Relaxed surfaces of VO4Gd4Se3 (P2/m)

Miller indices refer to the conventional cell with roughly a = 8.8 Å, b = 3.8 Å, c = 6.9 Å, beta = 110.0°. A slab's termination, or an adsorbate's site, needn't be the most stable one. Unless it was free, the lattice is the bulk crystal's, which may come from another functional.

A (30-1) slab (32 Gd, 32 O, 24 Se and 8 V atoms), relaxed in r2SCAN:
96
Lattice="7.6577 0 0 -3.8177 19.6276 0 0 0 25.7628" pbc="T T F"
O 1.92 1.533 7.787
O 5.749 1.533 7.787
O 0.018 13.348 7.772
O 3.847 13.348 7.772
Se 1.93 9.054 8.227
Se 5.759 9.054 8.227
Gd -1.896 14.37 8.339
Gd 1.933 14.37 8.339
Se 0.018 16.798 8.326
Se 3.847 16.798 8.326
Gd 0.004 2.422 8.514
Gd 3.833 2.422 8.514
V 0.013 7.185 8.568
V 3.842 7.185 8.568
Se 1.93 5.224 8.718
Se 5.759 5.224 8.718
Gd 0.019 11.356 8.763
Gd 3.847 11.356 8.763
Gd -1.899 19.095 8.777
Gd 1.93 19.095 8.777
O 0.007 0.393 9.404
O 3.836 0.393 9.404
O -1.896 12.344 9.486
O 1.933 12.344 9.486
O -1.894 14.974 10.534
O 1.935 14.974 10.534
O 0.019 7.347 10.591
O 3.847 7.347 10.591
Se 1.926 2.596 11.096
Se 5.755 2.596 11.096
Gd 0.02 5.224 11.313
Gd 3.849 5.224 11.313
Gd 1.936 8.294 11.277
Gd 5.764 8.294 11.277
Gd 0.02 15.946 11.286
Gd 3.848 15.946 11.286
V 0.01 0.696 11.447
V 3.839 0.696 11.447
Se 0.02 10.586 11.597
Se 3.849 10.586 11.597
Gd -1.895 12.892 11.7
Gd 1.934 12.892 11.7
Se -1.893 18.426 11.695
Se 1.935 18.426 11.695
O 1.934 6.138 12.206
O 5.763 6.138 12.206
O 0.023 13.915 12.245
O 3.852 13.915 12.245
O 0.017 0.888 13.518
O 3.846 0.888 13.518
O 1.935 8.666 13.557
O 5.764 8.666 13.557
Gd 1.934 1.912 14.063
Gd 5.763 1.912 14.063
Se -1.884 16.005 14.068
Se 1.944 16.005 14.068
Se 0.02 4.218 14.166
Se 3.848 4.218 14.166
V 0.03 14.108 14.316
V 3.858 14.108 14.316
Gd 0.02 9.579 14.45
Gd 3.849 9.579 14.45
Gd 1.933 6.51 14.486
Gd 5.762 6.51 14.486
Gd 0.031 18.485 14.477
Gd 3.86 18.485 14.477
Se -1.886 12.208 14.667
Se 1.943 12.208 14.667
O 0.021 7.456 15.172
O 3.85 7.456 15.172
O -1.884 19.457 15.229
O 1.945 19.457 15.229
O 1.936 2.46 16.277
O 5.765 2.46 16.277
O 0.032 14.411 16.359
O 3.861 14.411 16.359
Gd 0.021 3.447 17
Gd 3.85 3.447 17
Se 1.938 9.579 17.045
Se 5.767 9.579 17.045
Gd -1.879 15.336 16.986
Gd 1.95 15.336 16.986
V 0.027 7.618 17.195
V 3.856 7.618 17.195
Gd 0.036 12.382 17.248
Gd 3.865 12.382 17.248
Gd 1.936 0.434 17.424
Gd 5.765 0.434 17.424
Se 0.033 17.633 17.437
Se 3.862 17.633 17.437
Se 1.939 5.749 17.536
Se 5.767 5.749 17.536
O 0.021 1.455 17.991
O 3.85 1.455 17.991
O -1.88 13.27 17.976
O 1.948 13.27 17.976

A (001) slab (16 Gd, 16 O, 12 Se and 4 V atoms), relaxed in r2SCAN:
48
Lattice="7.6577 0 0 0.0139 8.7323 0 0 0 28.4185" pbc="T T F"
Se 3.834 3.513 7.735
Gd 3.837 6.07 8.945
Se 1.945 8.558 9.006
Se 5.738 8.559 9.007
Gd 7.667 6.322 9.057
O 1.792 5.151 9.702
O 5.883 5.15 9.7
Gd 2.024 2.826 9.902
Gd 5.647 2.827 9.9
O 0.004 2.191 10.689
V 0 0.081 10.893
O 3.834 2.055 10.887
V 3.843 8.69 10.903
O 3.839 6.575 11.069
O 7.666 6.749 11.149
Gd 1.915 5.929 11.969
Gd 5.757 5.928 11.969
O 1.949 3.638 12.139
O 5.721 3.639 12.139
Se 1.915 0.162 12.853
Se 5.743 0.161 12.853
Gd 0.006 2.726 12.912
Gd 3.836 2.711 13.041
Se 7.665 5.511 14.201
Se 3.836 5.58 14.217
Gd 7.666 8.38 15.377
Gd 3.837 8.365 15.507
Se 1.915 2.197 15.565
Se 5.745 2.198 15.566
O 1.895 7.453 16.279
O 5.78 7.453 16.279
Gd 1.929 5.163 16.449
Gd 5.744 5.163 16.449
O 3.835 4.343 17.269
O 7.663 4.517 17.349
O 7.653 0.304 17.531
V 3.829 2.278 17.525
V 7.658 2.402 17.516
O 3.826 0.168 17.73
Gd 1.819 8.266 18.516
Gd 5.854 8.265 18.519
O 2.052 5.94 18.716
O 5.618 5.941 18.718
Se 1.898 2.533 19.412
Se 5.764 2.532 19.411
Gd 3.835 4.769 19.362
Gd 7.664 5.021 19.474
Se 7.667 7.579 20.684

A (20-1) slab (24 Gd, 24 O, 18 Se and 6 V atoms), relaxed in r2SCAN:
72
Lattice="7.6577 0 0 0.0121 13.6424 0 0 0 28.1011" pbc="T T F"
Se 0.007 3.557 7.614
O 0.006 0.163 7.796
O 3.836 0.48 7.799
Gd 1.822 1.392 8.15
Gd 5.849 1.393 8.151
Se 1.952 9.95 9.149
Se 5.734 9.95 9.149
Gd 3.847 12.333 9.211
Gd 0.018 12.193 9.263
O 1.92 13.407 9.723
O 5.774 13.407 9.723
V 0.011 8.219 9.868
V 3.84 8.218 9.889
O 2.046 2.624 10.088
O 5.628 2.625 10.088
Gd 0.008 3.748 10.47
Se 1.934 6.363 10.453
Se 5.748 6.363 10.454
Gd 3.837 3.745 10.871
Gd 1.912 0.857 11.736
Gd 5.761 0.857 11.737
O 0.018 8.825 11.804
O 3.847 8.829 11.826
O 0.011 1.992 11.978
O 3.839 1.915 12.098
Se 3.849 12.198 12.112
Se 0.02 12.21 12.16
Gd 1.933 9.898 12.297
Gd 5.766 9.898 12.297
Gd 0.019 6.905 12.98
Gd 3.848 6.93 13.021
Se 1.934 4.348 13.316
Se 5.754 4.348 13.315
O 1.929 8.016 13.664
O 5.767 8.016 13.664
V 0.014 2.569 14.051
V 3.843 2.569 14.051
O 1.93 10.765 14.437
O 5.769 10.765 14.437
Se 1.931 0.791 14.786
Se 5.752 0.791 14.785
Gd 0.021 11.876 15.121
Gd 3.849 11.851 15.08
Gd 1.932 8.884 15.804
Gd 5.765 8.884 15.804
Se 0.02 6.572 15.941
O 3.847 3.223 16.003
Se 3.849 6.583 15.989
O 0.017 3.147 16.123
O 0.022 9.957 16.297
O 3.851 9.952 16.275
Gd 1.925 4.282 16.364
Gd 5.773 4.282 16.365
Gd 3.849 1.393 17.23
Gd 0.019 1.391 17.631
Se 1.95 12.418 17.647
Se 5.763 12.419 17.648
O 2.057 2.514 18.013
O 5.639 2.515 18.013
V 0.029 10.562 18.233
V 3.857 10.564 18.212
O 1.924 5.374 18.378
O 5.777 5.375 18.378
Gd 0.022 6.588 18.838
Gd 3.85 6.448 18.89
Se 1.963 8.831 18.952
Se 5.746 8.831 18.952
Gd 1.837 3.746 19.95
Gd 5.864 3.747 19.951
O 3.85 4.659 20.302
O 0.021 4.976 20.305
Se 0.02 1.582 20.487
